Relaxed structures from a DFT study of Al(CH3)3I adsorbed on Mo(321)

They can include metastable forms and reference structures, such as a clean host or a free molecule. Learned potentials proposed many of the starting structures, and made any amorphous part.

A slab (AlC3H9IMo66), relaxed in rev-vdW-DF2 with the first 30 atoms held:
80
Lattice="9.9571 0 0 -1.9914 11.1768 0 0 0 27.5" pbc="T T F"
Mo 0 0 6
Mo 7.966 1.863 6
Mo 5.974 3.726 6
Mo 3.983 5.588 6
Mo 1.991 7.451 6
Mo 0 9.314 6
Mo 2.987 0.532 6.841
Mo 0.996 2.395 6.841
Mo 8.961 4.258 6.841
Mo 6.97 6.121 6.841
Mo 4.978 7.983 6.841
Mo 2.987 9.846 6.841
Mo 5.974 1.065 7.683
Mo 3.983 2.927 7.683
Mo 1.991 4.79 7.683
Mo 0 6.653 7.683
Mo 7.966 8.516 7.683
Mo 5.974 10.379 7.683
Mo 8.961 1.597 8.525
Mo 6.97 3.46 8.525
Mo 4.978 5.322 8.525
Mo 2.987 7.185 8.525
Mo 0.996 9.048 8.525
Mo -0.996 10.911 8.525
Mo 3.983 0.266 9.366
Mo 1.991 2.129 9.366
Mo 0 3.992 9.366
Mo 7.966 5.854 9.366
Mo 5.974 7.717 9.366
Mo 3.983 9.58 9.366
Mo 6.994 0.793 10.223
Mo 4.988 2.643 10.216
Mo 3 4.527 10.211
Mo 1.012 6.389 10.211
Mo -0.981 8.264 10.23
Mo 6.993 10.101 10.216
Mo 7.981 3.181 11.024
Mo 0.045 1.298 11.074
Mo 6.007 5.033 11.057
Mo 4.015 6.905 11.066
Mo 2.031 8.756 11.069
Mo 0.023 10.639 11.075
Mo 3.015 1.865 11.913
Mo 1.01 3.726 11.854
Mo -0.965 5.589 11.878
Mo 7.012 7.431 11.911
Mo 5.026 9.302 11.911
Mo 3.006 11.162 11.906
Mo 7.979 0.528 12.721
Mo 4.024 4.238 12.74
Mo 5.967 2.365 12.789
Mo 1.998 6.093 12.779
Mo 0.035 7.946 12.766
Mo 8.017 9.86 12.829
Mo 8.932 2.977 13.433
Mo 6.955 4.807 13.48
Mo 4.944 6.678 13.483
Mo 2.998 8.471 13.482
Mo 1.048 10.398 13.464
Mo 0.923 1.109 13.584
Mo 7.936 7.086 14.215
Mo 3.994 10.854 14.221
Mo 3.948 1.668 14.319
Mo 2.019 3.464 14.323
Mo -0.018 5.253 14.274
Mo 5.915 9.02 14.271
H 8.069 9.594 14.925
C -1.82 10.751 15.103
H 7.177 11.056 15.56
Al -0.079 2.753 15.852
H -1.043 10.714 15.889
C 3.382 3.059 16.108
H 4.494 2.948 16.172
H 3.245 4.164 16.195
I 1.997 10.63 16.235
H 2.942 2.576 16.991
C -0.36 2.116 17.695
H 8.703 1.475 17.751
H 0.502 1.524 18.045
H -0.501 2.955 18.393

A slab (AlC3H9IMo66), relaxed in rev-vdW-DF2 with the first 30 atoms held:
80
Lattice="9.9571 0 0 -1.9914 11.1768 0 0 0 27.5" pbc="T T F"
Mo 0 0 6
Mo 7.966 1.863 6
Mo 5.974 3.726 6
Mo 3.983 5.588 6
Mo 1.991 7.451 6
Mo 0 9.314 6
Mo 2.987 0.532 6.841
Mo 0.996 2.395 6.841
Mo 8.961 4.258 6.841
Mo 6.97 6.121 6.841
Mo 4.978 7.983 6.841
Mo 2.987 9.846 6.841
Mo 5.974 1.065 7.683
Mo 3.983 2.927 7.683
Mo 1.991 4.79 7.683
Mo 0 6.653 7.683
Mo 7.966 8.516 7.683
Mo 5.974 10.379 7.683
Mo 8.961 1.597 8.525
Mo 6.97 3.46 8.525
Mo 4.978 5.322 8.525
Mo 2.987 7.185 8.525
Mo 0.996 9.048 8.525
Mo -0.996 10.911 8.525
Mo 3.983 0.266 9.366
Mo 1.991 2.129 9.366
Mo 0 3.992 9.366
Mo 7.966 5.854 9.366
Mo 5.974 7.717 9.366
Mo 3.983 9.58 9.366
Mo 6.993 0.793 10.213
Mo 5.001 2.654 10.218
Mo 3.011 4.514 10.217
Mo 1.016 6.377 10.221
Mo -0.972 8.243 10.216
Mo 6.992 10.115 10.211
Mo 0.047 1.309 11.07
Mo 8.012 3.17 11.067
Mo 6.017 5.03 11.063
Mo 4.016 6.897 11.073
Mo 2.034 8.75 11.073
Mo 0.043 10.618 11.069
Mo 3.022 1.846 11.909
Mo 1.039 3.704 11.899
Mo -0.975 5.578 11.902
Mo 6.985 7.449 11.863
Mo 5.013 9.303 11.906
Mo 3.027 11.145 11.907
Mo 7.997 0.526 12.768
Mo 6.004 2.375 12.767
Mo 3.999 4.235 12.785
Mo 2 6.09 12.751
Mo 0.005 7.965 12.765
Mo 7.985 9.818 12.762
Mo 4.986 6.682 13.447
Mo 0.98 1.103 13.491
Mo 8.959 2.951 13.478
Mo 6.945 4.821 13.455
Mo 2.95 8.526 13.544
Mo 0.962 10.394 13.468
Mo 3.975 1.561 14.225
Mo -0.041 5.277 14.222
Mo 5.988 9.037 14.222
Mo 3.976 10.9 14.223
Mo 2.063 3.416 14.313
Mo 7.96 7.211 14.278
H 1.819 7.873 15.431
H 2.98 4.788 15.732
H 3.547 7.672 16.026
C 2.498 7.864 16.323
H 1.409 3.992 16.407
C 2.367 4.521 16.634
I -0.982 6.25 16.768
H 2.435 8.841 16.826
H 2.971 3.873 17.287
Al 1.884 6.316 17.417
C 1.721 6.461 19.367
H 1.218 7.39 19.675
H 1.166 5.616 19.804
H 2.723 6.465 19.83

A slab (AlC3H9IMo66), relaxed in rev-vdW-DF2 with the first 30 atoms held:
80
Lattice="9.9571 0 0 -1.9914 11.1768 0 0 0 27.5" pbc="T T F"
Mo 0 0 6
Mo 7.966 1.863 6
Mo 5.974 3.726 6
Mo 3.983 5.588 6
Mo 1.991 7.451 6
Mo 0 9.314 6
Mo 2.987 0.532 6.841
Mo 0.996 2.395 6.841
Mo 8.961 4.258 6.841
Mo 6.97 6.121 6.841
Mo 4.978 7.983 6.841
Mo 2.987 9.846 6.841
Mo 5.974 1.065 7.683
Mo 3.983 2.927 7.683
Mo 1.991 4.79 7.683
Mo 0 6.653 7.683
Mo 7.966 8.516 7.683
Mo 5.974 10.379 7.683
Mo 8.961 1.597 8.525
Mo 6.97 3.46 8.525
Mo 4.978 5.322 8.525
Mo 2.987 7.185 8.525
Mo 0.996 9.048 8.525
Mo -0.996 10.911 8.525
Mo 3.983 0.266 9.366
Mo 1.991 2.129 9.366
Mo 0 3.992 9.366
Mo 7.966 5.854 9.366
Mo 5.974 7.717 9.366
Mo 3.983 9.58 9.366
Mo 6.988 0.804 10.214
Mo 5.002 2.671 10.212
Mo 3.012 4.529 10.225
Mo 1.01 6.385 10.228
Mo -0.984 8.238 10.218
Mo 6.981 10.114 10.207
Mo 2.012 8.755 11.03
Mo 0.029 1.315 11.058
Mo 8.004 3.187 11.075
Mo 6.012 5.055 11.095
Mo 4.016 6.899 11.055
Mo 0.035 10.616 11.057
Mo 4.983 9.312 11.848
Mo 3.022 1.839 11.89
Mo 1.032 3.71 11.892
Mo -0.968 5.59 11.927
Mo 6.982 7.451 11.914
Mo 3.012 11.174 11.881
Mo 3.983 4.233 12.741
Mo 7.997 9.828 12.725
Mo 7.969 0.515 12.765
Mo 5.985 2.37 12.769
Mo 2.019 6.1 12.779
Mo -0.008 7.959 12.795
Mo 2.984 8.541 13.443
Mo 0.967 1.083 13.461
Mo 8.926 2.961 13.484
Mo 6.936 4.815 13.525
Mo 0.977 10.404 13.466
Mo 5.033 6.704 13.602
Mo 3.962 1.545 14.224
Mo 1.972 3.39 14.218
Mo 0.031 5.218 14.269
Mo 6.026 9.084 14.304
Mo 3.943 10.851 14.261
Mo 7.98 7.309 14.376
C 5.577 5.339 15.404
H 6.206 4.394 15.472
H 4.575 4.952 15.665
Al 3.915 8.319 15.849
C 7.408 8.847 16.08
H 7.001 9.902 16.069
H 5.947 5.979 16.221
H -1.461 9.016 16.182
I -0.709 6.05 16.739
H 7.034 8.368 16.997
C 3.75 7.744 17.723
H 3.003 6.938 17.802
H 4.705 7.363 18.116
H 3.424 8.575 18.367

A slab (AlC3H9IMo66), relaxed in rev-vdW-DF2 with the first 30 atoms held:
80
Lattice="9.9571 0 0 -1.9914 11.1768 0 0 0 27.5" pbc="T T F"
Mo 0 0 6
Mo 7.966 1.863 6
Mo 5.974 3.726 6
Mo 3.983 5.588 6
Mo 1.991 7.451 6
Mo 0 9.314 6
Mo 2.987 0.532 6.841
Mo 0.996 2.395 6.841
Mo 8.961 4.258 6.841
Mo 6.97 6.121 6.841
Mo 4.978 7.983 6.841
Mo 2.987 9.846 6.841
Mo 5.974 1.065 7.683
Mo 3.983 2.927 7.683
Mo 1.991 4.79 7.683
Mo 0 6.653 7.683
Mo 7.966 8.516 7.683
Mo 5.974 10.379 7.683
Mo 8.961 1.597 8.525
Mo 6.97 3.46 8.525
Mo 4.978 5.322 8.525
Mo 2.987 7.185 8.525
Mo 0.996 9.048 8.525
Mo -0.996 10.911 8.525
Mo 3.983 0.266 9.366
Mo 1.991 2.129 9.366
Mo 0 3.992 9.366
Mo 7.966 5.854 9.366
Mo 5.974 7.717 9.366
Mo 3.983 9.58 9.366
Mo 6.993 0.793 10.213
Mo 5.001 2.654 10.218
Mo 3.011 4.514 10.217
Mo 1.015 6.377 10.221
Mo -0.972 8.243 10.216
Mo 6.992 10.115 10.211
Mo 0.047 1.309 11.07
Mo 8.012 3.17 11.067
Mo 6.017 5.03 11.063
Mo 4.016 6.897 11.073
Mo 2.034 8.75 11.073
Mo 0.043 10.618 11.068
Mo 3.022 1.846 11.909
Mo 1.039 3.704 11.899
Mo -0.976 5.578 11.902
Mo 6.985 7.449 11.863
Mo 5.013 9.303 11.907
Mo 3.027 11.145 11.906
Mo 7.997 0.526 12.768
Mo 6.004 2.375 12.767
Mo 3.999 4.235 12.785
Mo 2 6.089 12.751
Mo 0.005 7.965 12.765
Mo 7.985 9.818 12.762
Mo 4.986 6.682 13.447
Mo 0.98 1.104 13.491
Mo 8.959 2.951 13.478
Mo 6.945 4.821 13.455
Mo 2.949 8.526 13.544
Mo 0.962 10.394 13.468
Mo 3.976 1.561 14.225
Mo -0.042 5.278 14.222
Mo 5.988 9.037 14.222
Mo 3.976 10.9 14.223
Mo 2.063 3.416 14.313
Mo 7.96 7.211 14.278
H 1.82 7.868 15.429
H 2.978 4.789 15.731
H 3.546 7.676 16.031
C 2.495 7.865 16.324
H 1.405 3.995 16.404
C 2.364 4.522 16.632
I -0.984 6.249 16.768
H 2.427 8.843 16.823
H 2.967 3.873 17.286
Al 1.881 6.317 17.417
C 1.72 6.458 19.368
H 1.224 7.39 19.678
H 1.161 5.617 19.805
H 2.723 6.455 19.829

A slab (AlC3H9IMo66), relaxed in rev-vdW-DF2 with the first 30 atoms held:
80
Lattice="9.9571 0 0 -1.9914 11.1768 0 0 0 27.5" pbc="T T F"
Mo 0 0 6
Mo 7.966 1.863 6
Mo 5.974 3.726 6
Mo 3.983 5.588 6
Mo 1.991 7.451 6
Mo 0 9.314 6
Mo 2.987 0.532 6.841
Mo 0.996 2.395 6.841
Mo 8.961 4.258 6.841
Mo 6.97 6.121 6.841
Mo 4.978 7.983 6.841
Mo 2.987 9.846 6.841
Mo 5.974 1.065 7.683
Mo 3.983 2.927 7.683
Mo 1.991 4.79 7.683
Mo 0 6.653 7.683
Mo 7.966 8.516 7.683
Mo 5.974 10.379 7.683
Mo 8.961 1.597 8.525
Mo 6.97 3.46 8.525
Mo 4.978 5.322 8.525
Mo 2.987 7.185 8.525
Mo 0.996 9.048 8.525
Mo -0.996 10.911 8.525
Mo 3.983 0.266 9.366
Mo 1.991 2.129 9.366
Mo 0 3.992 9.366
Mo 7.966 5.854 9.366
Mo 5.974 7.717 9.366
Mo 3.983 9.58 9.366
Mo 6.987 0.794 10.212
Mo 4.995 2.665 10.21
Mo 3.009 4.523 10.22
Mo 1.008 6.387 10.229
Mo -0.975 8.241 10.22
Mo 6.983 10.114 10.205
Mo 0.047 1.312 11.057
Mo 8.011 3.175 11.062
Mo 6.011 5.046 11.066
Mo 4.015 6.907 11.072
Mo 2.024 8.764 11.08
Mo 0.031 10.622 11.054
Mo 3.022 1.832 11.902
Mo 1.034 3.704 11.906
Mo -0.972 5.576 11.924
Mo 6.978 7.453 11.859
Mo 4.995 9.321 11.914
Mo 2.997 11.171 11.862
Mo 5.994 2.38 12.746
Mo 7.957 9.831 12.729
Mo 7.969 0.532 12.755
Mo 3.989 4.247 12.776
Mo 2 6.094 12.781
Mo -0.022 7.957 12.789
Mo 1.002 1.074 13.495
Mo 8.941 2.942 13.471
Mo 6.936 4.818 13.456
Mo 4.967 6.711 13.476
Mo 2.977 8.506 13.522
Mo 1.079 10.366 13.598
Mo 4.011 1.579 14.213
Mo 1.967 3.428 14.244
Mo 0.002 5.223 14.285
Mo 7.934 7.181 14.315
Mo 6.001 9.028 14.292
Mo 4.052 10.967 14.284
Al -1.183 9.806 15.2
H 2.614 8.395 15.545
C 1.698 9.076 15.456
H 0.917 8.415 15.862
C 5.113 10.238 16.119
H 1.911 9.865 16.197
H 5.846 9.438 16.427
H 7.561 0 16.484
I -0.968 6.194 16.71
H 4.21 10.012 16.716
C -1.151 10.198 17.141
H -1.73 11.121 17.312
H -0.125 10.379 17.498
H -1.593 9.394 17.748

A slab (AlC3H9IMo66), relaxed in rev-vdW-DF2 with the first 30 atoms held:
80
Lattice="9.9571 0 0 -1.9914 11.1768 0 0 0 27.5" pbc="T T F"
Mo 0 0 6
Mo 7.966 1.863 6
Mo 5.974 3.726 6
Mo 3.983 5.588 6
Mo 1.991 7.451 6
Mo 0 9.314 6
Mo 2.987 0.532 6.841
Mo 0.996 2.395 6.841
Mo 8.961 4.258 6.841
Mo 6.97 6.121 6.841
Mo 4.978 7.983 6.841
Mo 2.987 9.846 6.841
Mo 5.974 1.065 7.683
Mo 3.983 2.927 7.683
Mo 1.991 4.79 7.683
Mo 0 6.653 7.683
Mo 7.966 8.516 7.683
Mo 5.974 10.379 7.683
Mo 8.961 1.597 8.525
Mo 6.97 3.46 8.525
Mo 4.978 5.322 8.525
Mo 2.987 7.185 8.525
Mo 0.996 9.048 8.525
Mo -0.996 10.911 8.525
Mo 3.983 0.266 9.366
Mo 1.991 2.129 9.366
Mo 0 3.992 9.366
Mo 7.966 5.854 9.366
Mo 5.974 7.717 9.366
Mo 3.983 9.58 9.366
Mo 6.99 0.788 10.214
Mo 5.001 2.659 10.211
Mo 3.013 4.524 10.218
Mo 1.016 6.384 10.21
Mo -0.981 8.238 10.198
Mo 6.987 10.104 10.217
Mo 0.037 1.301 11.065
Mo 8.002 3.162 11.07
Mo 6.014 5.037 11.069
Mo 4.028 6.907 11.081
Mo 2.034 8.761 11.065
Mo 0.043 10.617 11.068
Mo 3.022 1.847 11.897
Mo 1.034 3.695 11.895
Mo -0.957 5.559 11.905
Mo 7.003 7.437 11.907
Mo 5.001 9.313 11.893
Mo 3.011 11.153 11.89
Mo 0.038 7.953 12.714
Mo 7.996 9.834 12.733
Mo 7.968 0.494 12.794
Mo 6.004 2.363 12.752
Mo 4.026 4.252 12.775
Mo 2.04 6.07 12.752
Mo 0.949 1.089 13.484
Mo 8.929 2.94 13.481
Mo 6.949 4.809 13.487
Mo 4.991 6.686 13.501
Mo 2.973 8.519 13.541
Mo 0.969 10.465 13.508
Mo 3.941 1.621 14.214
Mo 1.966 3.426 14.223
Mo -0.005 5.268 14.218
Mo 7.979 7.151 14.249
Mo 6.071 9.01 14.286
Mo 3.97 10.914 14.315
I 0.68 8.405 15.494
H 5.874 0.775 16.227
Al 4.223 8.909 16.183
H 7.107 9.836 16.287
C 6.363 9.066 16.584
C 3.7 10.927 16.663
H 6.894 8.144 16.874
H 2.666 10.931 17.038
H 3.207 6.771 17.217
H 5.942 9.465 17.528
H 4.38 10.936 17.535
C 3.545 7.738 17.621
H 2.698 8.187 18.164
H 4.339 7.529 18.357
